Relaxed structures from a DFT study of MoSi2 (I4/mmm); C11b structure, in tension along [101]

They can include metastable forms, forms that only their symmetry keeps from distorting, and reference structures, such as a clean host or a free molecule. Many lattices were held, and may come from another functional.

The crystal (MoSi2), relaxed in r2SCAN with its tensile strain held at 1% and its other strains free:
{"group": "C2/m", "cell": {"a": 8.484, "b": 3.196, "c": 3.203, "beta": 111.72}, "sites": [["Mo", "2a", 0, 0, 0], ["Si", "4i", 0.1645, 0.5, 0.6641]]}

The crystal (MoSi2), relaxed in r2SCAN with its tensile strain held at 2.5% and its other strains free:
{"group": "C2/m", "cell": {"a": 8.54, "b": 3.187, "c": 3.206, "beta": 110.9}, "sites": [["Mo", "2a", 0, 0, 0], ["Si", "4i", 0.1642, 0.5, 0.6632]]}

The crystal (MoSi2), relaxed in r2SCAN with its tensile strain held at 5% and its other strains free:
{"group": "C2/m", "cell": {"a": 8.647, "b": 3.174, "c": 3.209, "beta": 109.62}, "sites": [["Mo", "2a", 0, 0, 0], ["Si", "4i", 0.1634, 0.5, 0.661]]}

The crystal (MoSi2), relaxed in r2SCAN with its tensile strain held at 7.5% and its other strains free:
{"group": "C2/m", "cell": {"a": 8.758, "b": 3.163, "c": 3.213, "beta": 108.4}, "sites": [["Mo", "2a", 0, 0, 0], ["Si", "4i", 0.1622, 0.5, 0.6584]]}

The crystal (MoSi2), relaxed in r2SCAN with its tensile strain held at 10% and its other strains free:
{"group": "C2/m", "cell": {"a": 8.874, "b": 3.15, "c": 3.213, "beta": 107.18}, "sites": [["Mo", "2a", 0, 0, 0], ["Si", "4i", 0.1607, 0.5, 0.6551]]}

The crystal (MoSi2), relaxed in r2SCAN with its tensile strain held at 12.5% and its other strains free:
{"group": "C2/m", "cell": {"a": 9.004, "b": 3.139, "c": 3.215, "beta": 106.1}, "sites": [["Mo", "2a", 0, 0, 0], ["Si", "4i", 0.1589, 0.5, 0.6502]]}

The crystal (MoSi2), relaxed in r2SCAN with its tensile strain held at 17.5% and its other strains free:
{"group": "C2/m", "cell": {"a": 9.243, "b": 3.112, "c": 3.223, "beta": 103.82}, "sites": [["Mo", "2a", 0, 0, 0], ["Si", "4i", 0.1531, 0.5, 0.6297]]}

The crystal (MoSi2), relaxed in r2SCAN with its tensile strain held at 15% and its other strains free:
{"group": "C2/m", "cell": {"a": 9.121, "b": 3.127, "c": 3.217, "beta": 104.91}, "sites": [["Mo", "2a", 0, 0, 0], ["Si", "4i", 0.156, 0.5, 0.6401]]}

The crystal (MoSi2), relaxed in PBEsol with its tensile strain held at 1% and its other strains free:
{"group": "C2/m", "cell": {"a": 8.486, "b": 3.186, "c": 3.193, "beta": 111.64}, "sites": [["Mo", "2a", 0, 0, 0], ["Si", "4i", 0.1647, 0.5, 0.6644]]}

The crystal (MoSi2), relaxed in PBEsol with its tensile strain held at 2.5% and its other strains free:
{"group": "C2/m", "cell": {"a": 8.545, "b": 3.177, "c": 3.195, "beta": 110.83}, "sites": [["Mo", "2a", 0, 0, 0], ["Si", "4i", 0.1644, 0.5, 0.6634]]}

The crystal (MoSi2), relaxed in PBEsol with its tensile strain held at 5% and its other strains free:
{"group": "C2/m", "cell": {"a": 8.649, "b": 3.164, "c": 3.197, "beta": 109.53}, "sites": [["Mo", "2a", 0, 0, 0], ["Si", "4i", 0.1635, 0.5, 0.6615]]}

The crystal (MoSi2), relaxed in PBEsol with its tensile strain held at 7.5% and its other strains free:
{"group": "C2/m", "cell": {"a": 8.763, "b": 3.149, "c": 3.2, "beta": 108.31}, "sites": [["Mo", "2a", 0, 0, 0], ["Si", "4i", 0.1626, 0.5, 0.6595]]}

The crystal (MoSi2), relaxed in PBEsol with its tensile strain held at 10% and its other strains free:
{"group": "C2/m", "cell": {"a": 8.879, "b": 3.138, "c": 3.194, "beta": 107.05}, "sites": [["Mo", "2a", 0, 0, 0], ["Si", "4i", 0.1613, 0.5, 0.6569]]}

The crystal (MoSi2), relaxed in PBEsol with its tensile strain held at 12.5% and its other strains free:
{"group": "C2/m", "cell": {"a": 9.012, "b": 3.124, "c": 3.196, "beta": 105.97}, "sites": [["Mo", "2a", 0, 0, 0], ["Si", "4i", 0.1596, 0.5, 0.6523]]}

The crystal (MoSi2), relaxed in PBEsol with its tensile strain held at 17.5% and its other strains free:
{"group": "C2/m", "cell": {"a": 9.272, "b": 3.088, "c": 3.206, "beta": 103.87}, "sites": [["Mo", "2a", 0, 0, 0], ["Si", "4i", 0.1546, 0.5, 0.6355]]}

The crystal (MoSi2), relaxed in PBEsol with its tensile strain held at 20% and its other strains free:
{"group": "C2/m", "cell": {"a": 9.387, "b": 3.068, "c": 3.21, "beta": 102.72}, "sites": [["Mo", "2a", 0, 0, 0], ["Si", "4i", 0.1513, 0.5, 0.6231]]}

The crystal (MoSi2), relaxed in PBEsol with its tensile strain held at 15% and its other strains free:
{"group": "C2/m", "cell": {"a": 9.14, "b": 3.107, "c": 3.2, "beta": 104.89}, "sites": [["Mo", "2a", 0, 0, 0], ["Si", "4i", 0.1572, 0.5, 0.6445]]}

The crystal (MoSi2), relaxed in RPBE with its tensile strain held at 1% and its other strains free:
{"group": "C2/m", "cell": {"a": 8.571, "b": 3.224, "c": 3.231, "beta": 111.68}, "sites": [["Mo", "2a", 0, 0, 0], ["Si", "4i", 0.1648, 0.5, 0.6645]]}

The crystal (MoSi2), relaxed in RPBE with its tensile strain held at 2.5% and its other strains free:
{"group": "C2/m", "cell": {"a": 8.627, "b": 3.215, "c": 3.233, "beta": 110.86}, "sites": [["Mo", "2a", 0, 0, 0], ["Si", "4i", 0.1645, 0.5, 0.6636]]}

The crystal (MoSi2), relaxed in RPBE with its tensile strain held at 5% and its other strains free:
{"group": "C2/m", "cell": {"a": 8.736, "b": 3.201, "c": 3.237, "beta": 109.6}, "sites": [["Mo", "2a", 0, 0, 0], ["Si", "4i", 0.1637, 0.5, 0.6615]]}

The crystal (MoSi2), relaxed in RPBE with its tensile strain held at 7.5% and its other strains free:
{"group": "C2/m", "cell": {"a": 8.847, "b": 3.189, "c": 3.238, "beta": 108.33}, "sites": [["Mo", "2a", 0, 0, 0], ["Si", "4i", 0.1627, 0.5, 0.6594]]}

The crystal (MoSi2), relaxed in RPBE with its tensile strain held at 10% and its other strains free:
{"group": "C2/m", "cell": {"a": 8.971, "b": 3.176, "c": 3.239, "beta": 107.17}, "sites": [["Mo", "2a", 0, 0, 0], ["Si", "4i", 0.1614, 0.5, 0.6567]]}

The crystal (MoSi2), relaxed in RPBE with its tensile strain held at 12.5% and its other strains free:
{"group": "C2/m", "cell": {"a": 9.098, "b": 3.165, "c": 3.237, "beta": 106.02}, "sites": [["Mo", "2a", 0, 0, 0], ["Si", "4i", 0.1598, 0.5, 0.6526]]}

The crystal (MoSi2), relaxed in RPBE with its tensile strain held at 17.5% and its other strains free:
{"group": "C2/m", "cell": {"a": 9.337, "b": 3.13, "c": 3.249, "beta": 103.76}, "sites": [["Mo", "2a", 0, 0, 0], ["Si", "4i", 0.1544, 0.5, 0.6335]]}

The crystal (MoSi2), relaxed in RPBE with its tensile strain held at 15% and its other strains free:
{"group": "C2/m", "cell": {"a": 9.218, "b": 3.148, "c": 3.243, "beta": 104.9}, "sites": [["Mo", "2a", 0, 0, 0], ["Si", "4i", 0.1571, 0.5, 0.6434]]}

The crystal (MoSi2), relaxed in RPBE with its tensile strain held at 20% and its other strains free:
{"group": "C2/m", "cell": {"a": 9.454, "b": 3.111, "c": 3.256, "beta": 102.63}, "sites": [["Mo", "2a", 0, 0, 0], ["Si", "4i", 0.1512, 0.5, 0.6211]]}
